Relaxed structures from a DFT study of Zn(C2H5)(acac) adsorbed on Ni(111)

They can include metastable forms and reference structures, such as a clean host or a free molecule. Learned potentials proposed many of the starting structures, and made any amorphous part.

A slab (C7H12Ni100O2Zn, net moment 63 μB), relaxed in rev-vdW-DF2 with the first 50 atoms held:
122
Lattice="12.3637 0 0 -6.1818 10.7072 0 0 0 25" pbc="T T F"
Ni 0 0 6
Ni 2.473 0 6
Ni 4.946 0 6
Ni 7.418 0 6
Ni 9.891 0 6
Ni -1.236 2.141 6
Ni 1.236 2.141 6
Ni 3.709 2.141 6
Ni 6.182 2.141 6
Ni 8.655 2.141 6
Ni -2.473 4.283 6
Ni 0 4.283 6
Ni 2.473 4.283 6
Ni 4.946 4.283 6
Ni 7.418 4.283 6
Ni -3.709 6.424 6
Ni -1.236 6.424 6
Ni 1.236 6.424 6
Ni 3.709 6.424 6
Ni 6.182 6.424 6
Ni -4.946 8.566 6
Ni -2.473 8.566 6
Ni 0 8.566 6
Ni 2.473 8.566 6
Ni 4.946 8.566 6
Ni 0 1.428 8.019
Ni 2.473 1.428 8.019
Ni 4.946 1.428 8.019
Ni 7.418 1.428 8.019
Ni 9.891 1.428 8.019
Ni -1.236 3.569 8.019
Ni 1.236 3.569 8.019
Ni 3.709 3.569 8.019
Ni 6.182 3.569 8.019
Ni 8.655 3.569 8.019
Ni -2.473 5.71 8.019
Ni 0 5.71 8.019
Ni 2.473 5.71 8.019
Ni 4.946 5.71 8.019
Ni 7.418 5.71 8.019
Ni -3.709 7.852 8.019
Ni -1.236 7.852 8.019
Ni 1.236 7.852 8.019
Ni 3.709 7.852 8.019
Ni 6.182 7.852 8.019
Ni -4.946 9.993 8.019
Ni -2.473 9.993 8.019
Ni 0 9.993 8.019
Ni 2.473 9.993 8.019
Ni 4.946 9.993 8.019
Ni 1.231 0.711 10.026
Ni 3.707 0.715 10.032
Ni 6.184 0.715 10.032
Ni 8.66 0.713 10.025
Ni 11.127 0.712 10.029
Ni -0.004 2.86 10.032
Ni 2.468 2.856 10.025
Ni 4.945 2.858 10.031
Ni 7.422 2.858 10.024
Ni 9.893 2.868 10.042
Ni -1.24 4.995 10.044
Ni 3.706 5 10.028
Ni 6.188 5 10.029
Ni 0.011 7.143 10.019
Ni 4.949 7.134 10.032
Ni -3.719 9.281 10.011
Ni -1.234 9.286 10.011
Ni 1.246 9.283 10.023
Ni 3.712 9.272 10.029
Ni 6.183 9.269 10.03
Ni 1.218 4.993 10.06
Ni 8.676 4.996 10.074
Ni -2.465 7.13 10.055
Ni 2.454 7.123 10.07
Ni 7.451 7.12 10.078
Ni 2.462 0.015 12.03
Ni 4.938 0.032 12.036
Ni 7.421 0.018 12.032
Ni 1.242 2.125 12.014
Ni 3.705 2.149 12.031
Ni 6.172 2.149 12.027
Ni 8.637 2.12 12.008
Ni 11.12 2.093 12.014
Ni 2.49 4.273 12.009
Ni 4.939 4.287 12.031
Ni 7.388 4.272 12.008
Ni 3.713 6.427 12.034
Ni 6.174 6.427 12.032
Ni -1.203 6.509 11.993
Ni -4.95 8.584 12.029
Ni -2.489 8.642 11.98
Ni 2.476 8.587 12.03
Ni 4.943 8.565 12.031
Ni -0.003 8.655 12.003
Ni 3.704 10.698 12.031
Ni 6.179 10.698 12.03
Ni -0.003 4.223 12.119
Ni 1.246 6.456 12.129
Ni 9.882 4.239 12.165
Ni -3.688 6.446 12.183
O -0.045 6.206 13.701
C -1.43 4.225 14.019
C -0.126 4.875 14.002
O -2.971 6.158 14.021
C -2.752 4.834 14.111
Zn -1.595 7.866 14.139
H -1.394 3.216 14.442
H 7.547 4.373 14.55
H 1.931 4.733 14.635
H 8.669 3 14.82
C 8.556 4.09 14.896
C 0.937 4.38 14.95
H 4.743 0.173 15.021
H 0.948 3.283 15.002
H 0.203 10.244 15.199
C -0.796 10.257 15.664
C -1.361 8.852 15.838
H 8.638 4.389 15.957
H 0.733 4.783 15.959
H -2.357 8.867 16.308
H -0.703 8.221 16.458
H 5.481 0.07 16.634

A slab (C7H12Ni100O2Zn, net moment 63 μB), relaxed in rev-vdW-DF2 with the first 50 atoms held:
122
Lattice="12.3637 0 0 -6.1818 10.7072 0 0 0 25" pbc="T T F"
Ni 0 0 6
Ni 2.473 0 6
Ni 4.946 0 6
Ni 7.418 0 6
Ni 9.891 0 6
Ni -1.236 2.141 6
Ni 1.236 2.141 6
Ni 3.709 2.141 6
Ni 6.182 2.141 6
Ni 8.655 2.141 6
Ni -2.473 4.283 6
Ni 0 4.283 6
Ni 2.473 4.283 6
Ni 4.946 4.283 6
Ni 7.418 4.283 6
Ni -3.709 6.424 6
Ni -1.236 6.424 6
Ni 1.236 6.424 6
Ni 3.709 6.424 6
Ni 6.182 6.424 6
Ni -4.946 8.566 6
Ni -2.473 8.566 6
Ni 0 8.566 6
Ni 2.473 8.566 6
Ni 4.946 8.566 6
Ni 0 1.428 8.019
Ni 2.473 1.428 8.019
Ni 4.946 1.428 8.019
Ni 7.418 1.428 8.019
Ni 9.891 1.428 8.019
Ni -1.236 3.569 8.019
Ni 1.236 3.569 8.019
Ni 3.709 3.569 8.019
Ni 6.182 3.569 8.019
Ni 8.655 3.569 8.019
Ni -2.473 5.71 8.019
Ni 0 5.71 8.019
Ni 2.473 5.71 8.019
Ni 4.946 5.71 8.019
Ni 7.418 5.71 8.019
Ni -3.709 7.852 8.019
Ni -1.236 7.852 8.019
Ni 1.236 7.852 8.019
Ni 3.709 7.852 8.019
Ni 6.182 7.852 8.019
Ni -4.946 9.993 8.019
Ni -2.473 9.993 8.019
Ni 0 9.993 8.019
Ni 2.473 9.993 8.019
Ni 4.946 9.993 8.019
Ni 6.18 0.708 10.031
Ni 8.657 0.713 10.029
Ni 11.133 0.719 10.029
Ni 2.473 2.849 10.028
Ni 4.948 2.85 10.026
Ni 0.002 2.859 10.032
Ni 7.423 2.851 10.027
Ni 9.899 2.861 10.031
Ni 1.231 4.999 10.029
Ni 3.708 4.993 10.031
Ni 6.183 4.993 10.032
Ni 8.659 4.986 10.012
Ni 2.469 7.139 10.024
Ni 4.944 7.138 10.032
Ni 7.412 7.136 10.011
Ni -3.719 9.286 10.019
Ni -1.233 9.277 10.044
Ni 1.225 9.274 10.042
Ni 3.708 9.284 10.025
Ni 6.175 9.285 10.023
Ni 1.258 0.704 10.07
Ni 3.721 0.699 10.059
Ni -1.237 5.033 10.078
Ni -2.469 7.149 10.055
Ni -0.009 7.157 10.074
Ni 7.46 0.025 12.014
Ni 9.899 0.005 12.03
Ni -1.238 2.144 12.031
Ni 1.23 2.148 12.034
Ni 8.662 2.147 12.03
Ni 3.707 2.165 12.01
Ni 6.19 2.158 12.017
Ni -0.002 4.278 12.032
Ni 2.47 4.279 12.031
Ni 4.938 4.28 12.031
Ni 7.407 4.269 12.03
Ni 9.875 4.274 12.029
Ni 1.258 6.406 12.007
Ni 3.705 6.417 12.027
Ni 6.156 6.405 12.037
Ni 8.594 6.374 11.981
Ni 7.341 8.523 12.002
Ni -2.564 8.553 11.994
Ni 2.498 8.567 12.006
Ni 4.927 8.563 12.032
Ni 6.16 10.704 12.029
Ni 4.997 0.031 12.118
Ni -3.742 10.703 12.126
Ni -1.268 6.433 12.185
Ni 0.041 8.583 12.165
O -2.879 9.706 13.7
O -1.373 7.196 14.02
C -0.471 9.497 14.018
C -1.686 10.303 14
Zn -3.545 7.534 14.139
C -0.338 8.049 14.111
H 0.385 10.034 14.441
H 3.588 1.444 14.642
H 1.095 6.492 14.551
H 1.723 8.15 14.82
C 0.835 7.506 14.896
C 4.392 0.76 14.953
H 5.336 1.32 15.005
H 6.125 6.181 15.023
H 5.871 7.922 15.216
C 6.353 7.042 15.672
C 7.856 7.241 15.842
H 4.148 0.378 15.962
H 0.536 7.428 15.957
H 8.335 6.363 16.303
H -4.28 8.119 16.468
H 5.858 6.861 16.642

A slab (C7H12Ni100O2Zn, net moment 62.9 μB), relaxed in rev-vdW-DF2 with the first 50 atoms held:
122
Lattice="12.3637 0 0 -6.1818 10.7072 0 0 0 25" pbc="T T F"
Ni 0 0 6
Ni 2.473 0 6
Ni 4.946 0 6
Ni 7.418 0 6
Ni 9.891 0 6
Ni -1.236 2.141 6
Ni 1.236 2.141 6
Ni 3.709 2.141 6
Ni 6.182 2.141 6
Ni 8.655 2.141 6
Ni -2.473 4.283 6
Ni 0 4.283 6
Ni 2.473 4.283 6
Ni 4.946 4.283 6
Ni 7.418 4.283 6
Ni -3.709 6.424 6
Ni -1.236 6.424 6
Ni 1.236 6.424 6
Ni 3.709 6.424 6
Ni 6.182 6.424 6
Ni -4.946 8.566 6
Ni -2.473 8.566 6
Ni 0 8.566 6
Ni 2.473 8.566 6
Ni 4.946 8.566 6
Ni 0 1.428 8.019
Ni 2.473 1.428 8.019
Ni 4.946 1.428 8.019
Ni 7.418 1.428 8.019
Ni 9.891 1.428 8.019
Ni -1.236 3.569 8.019
Ni 1.236 3.569 8.019
Ni 3.709 3.569 8.019
Ni 6.182 3.569 8.019
Ni 8.655 3.569 8.019
Ni -2.473 5.71 8.019
Ni 0 5.71 8.019
Ni 2.473 5.71 8.019
Ni 4.946 5.71 8.019
Ni 7.418 5.71 8.019
Ni -3.709 7.852 8.019
Ni -1.236 7.852 8.019
Ni 1.236 7.852 8.019
Ni 3.709 7.852 8.019
Ni 6.182 7.852 8.019
Ni -4.946 9.993 8.019
Ni -2.473 9.993 8.019
Ni 0 9.993 8.019
Ni 2.473 9.993 8.019
Ni 4.946 9.993 8.019
Ni 1.236 0.719 10.027
Ni 3.717 0.713 10.032
Ni 11.134 0.719 10.014
Ni 4.95 2.849 10.032
Ni -0.006 2.859 10.025
Ni 2.471 2.856 10.026
Ni -1.239 4.998 10.028
Ni 1.23 4.999 10.025
Ni 3.705 4.994 10.027
Ni 6.18 4.993 10.024
Ni 8.655 4.991 10.026
Ni -2.468 7.14 10.026
Ni 2.471 7.129 10.015
Ni 4.946 7.132 10.025
Ni 7.42 7.137 10.032
Ni -3.707 9.283 10.024
Ni 3.715 9.276 10.008
Ni 6.187 9.282 10.026
Ni 6.191 0.708 10.07
Ni 8.639 0.703 10.075
Ni 7.404 2.841 10.055
Ni 9.866 2.839 10.061
Ni 0.002 7.167 10.061
Ni -1.232 9.299 10.054
Ni 1.238 9.298 10.075
Ni 2.443 0.001 12.011
Ni -1.215 2.141 12.021
Ni 1.223 2.149 12.028
Ni 3.656 2.172 12.012
Ni -2.469 4.29 12.026
Ni -0.003 4.285 12.028
Ni 2.459 4.291 12.028
Ni 4.93 4.307 12.011
Ni 7.416 4.316 12.004
Ni -3.708 6.423 12.03
Ni -1.241 6.417 12.026
Ni 1.247 6.406 12.021
Ni 3.721 6.408 12.039
Ni 6.188 6.424 12.03
Ni 2.548 8.502 11.994
Ni 4.987 8.542 12.025
Ni -4.942 8.56 12.03
Ni -2.503 8.551 12.004
Ni -6.162 10.704 12.039
Ni 3.801 10.674 11.993
Ni 4.874 0.034 12.123
Ni 6.118 2.185 12.124
Ni 8.686 2.154 12.11
Ni 0.003 8.531 12.107
Ni 1.366 10.633 12.2
O 7.916 1.316 13.703
O 0.342 9.618 13.695
C 5.506 1.105 13.958
C 6.735 1.895 14.004
Zn 3.798 9.231 14.044
C -0.747 10.353 14.004
H 4.654 1.597 14.438
H 7.595 3.767 14.631
H -1.936 8.671 14.634
C 6.808 3.066 14.949
H 5.85 3.601 15.001
C -1.722 9.704 14.951
H -2.664 10.266 15.005
H 7.066 2.695 15.957
C 3.644 9.325 16.011
H -1.269 9.667 15.958
H 8.186 0.057 16.125
H 1.476 9.074 16.165
H 4.433 10.021 16.338
H 3.908 8.321 16.38
C 2.265 9.763 16.5
H 2.228 9.801 17.604

A slab (C7H12Ni100O2Zn, net moment 62.8 μB), relaxed in rev-vdW-DF2 with the first 50 atoms held:
122
Lattice="12.3637 0 0 -6.1818 10.7072 0 0 0 25" pbc="T T F"
Ni 0 0 6
Ni 2.473 0 6
Ni 4.946 0 6
Ni 7.418 0 6
Ni 9.891 0 6
Ni -1.236 2.141 6
Ni 1.236 2.141 6
Ni 3.709 2.141 6
Ni 6.182 2.141 6
Ni 8.655 2.141 6
Ni -2.473 4.283 6
Ni 0 4.283 6
Ni 2.473 4.283 6
Ni 4.946 4.283 6
Ni 7.418 4.283 6
Ni -3.709 6.424 6
Ni -1.236 6.424 6
Ni 1.236 6.424 6
Ni 3.709 6.424 6
Ni 6.182 6.424 6
Ni -4.946 8.566 6
Ni -2.473 8.566 6
Ni 0 8.566 6
Ni 2.473 8.566 6
Ni 4.946 8.566 6
Ni 0 1.428 8.019
Ni 2.473 1.428 8.019
Ni 4.946 1.428 8.019
Ni 7.418 1.428 8.019
Ni 9.891 1.428 8.019
Ni -1.236 3.569 8.019
Ni 1.236 3.569 8.019
Ni 3.709 3.569 8.019
Ni 6.182 3.569 8.019
Ni 8.655 3.569 8.019
Ni -2.473 5.71 8.019
Ni 0 5.71 8.019
Ni 2.473 5.71 8.019
Ni 4.946 5.71 8.019
Ni 7.418 5.71 8.019
Ni -3.709 7.852 8.019
Ni -1.236 7.852 8.019
Ni 1.236 7.852 8.019
Ni 3.709 7.852 8.019
Ni 6.182 7.852 8.019
Ni -4.946 9.993 8.019
Ni -2.473 9.993 8.019
Ni 0 9.993 8.019
Ni 2.473 9.993 8.019
Ni 4.946 9.993 8.019
Ni 1.234 0.712 10.046
Ni 3.718 0.72 10.023
Ni 6.19 0.72 10.021
Ni 8.657 0.718 10.025
Ni 11.14 0.708 10.043
Ni 0.002 2.849 10.031
Ni 7.413 2.861 10.028
Ni 9.89 2.854 10.028
Ni -1.241 4.993 10.026
Ni 1.235 4.992 10.026
Ni 3.71 4.992 10.028
Ni 6.18 5.001 10.032
Ni 8.647 5.002 10.03
Ni -2.476 7.126 10.01
Ni 0 7.135 10.033
Ni 2.475 7.136 10.031
Ni 4.951 7.141 10.029
Ni -1.229 9.277 10.009
Ni 1.238 9.279 10.034
Ni 3.713 9.281 10.024
Ni 2.461 2.841 10.058
Ni 4.924 2.845 10.069
Ni 7.419 7.175 10.076
Ni -3.712 9.291 10.055
Ni 6.191 9.298 10.073
Ni 9.862 0 12.008
Ni 6.198 2.14 12.028
Ni 8.64 2.147 12.03
Ni 11.079 2.165 12.014
Ni -0.014 4.302 12.015
Ni 2.469 4.31 12.009
Ni 4.947 4.291 12.034
Ni 7.413 4.285 12.031
Ni 9.878 4.289 12.029
Ni -3.7 6.414 12.027
Ni -1.232 6.412 12.031
Ni 1.238 6.423 12.031
Ni 3.706 6.422 12.031
Ni 6.178 6.421 12.032
Ni -2.419 8.514 11.977
Ni 0.017 8.55 12.041
Ni 4.918 8.549 12.008
Ni 2.47 8.559 12.029
Ni -3.619 10.692 12.004
Ni -1.162 10.665 11.999
Ni 1.251 10.705 12.033
Ni 3.737 2.144 12.128
Ni 1.177 2.176 12.116
Ni 12.319 0.019 12.164
Ni -4.92 8.574 12.181
O 2.88 1.173 13.681
C 0.479 0.942 14.014
C 1.689 1.755 14
O -4.787 9.356 13.993
Zn -2.53 9.665 14.12
C -5.825 10.198 14.109
H -0.378 1.47 14.446
H 2.582 3.612 14.635
H 5.12 8.634 14.563
H 4.487 10.288 14.846
C 5.379 9.648 14.908
C 1.788 2.918 14.953
H 0.839 3.467 15.018
H 0.274 10.409 15.26
H 5.361 1.038 15.646
C 5.653 0.019 15.945
C -1.712 9.761 15.916
H 2.048 2.537 15.959
H 5.693 9.57 15.965
H -1.415 8.739 16.194
H -2.518 10.078 16.598
H 6.092 0.087 16.956
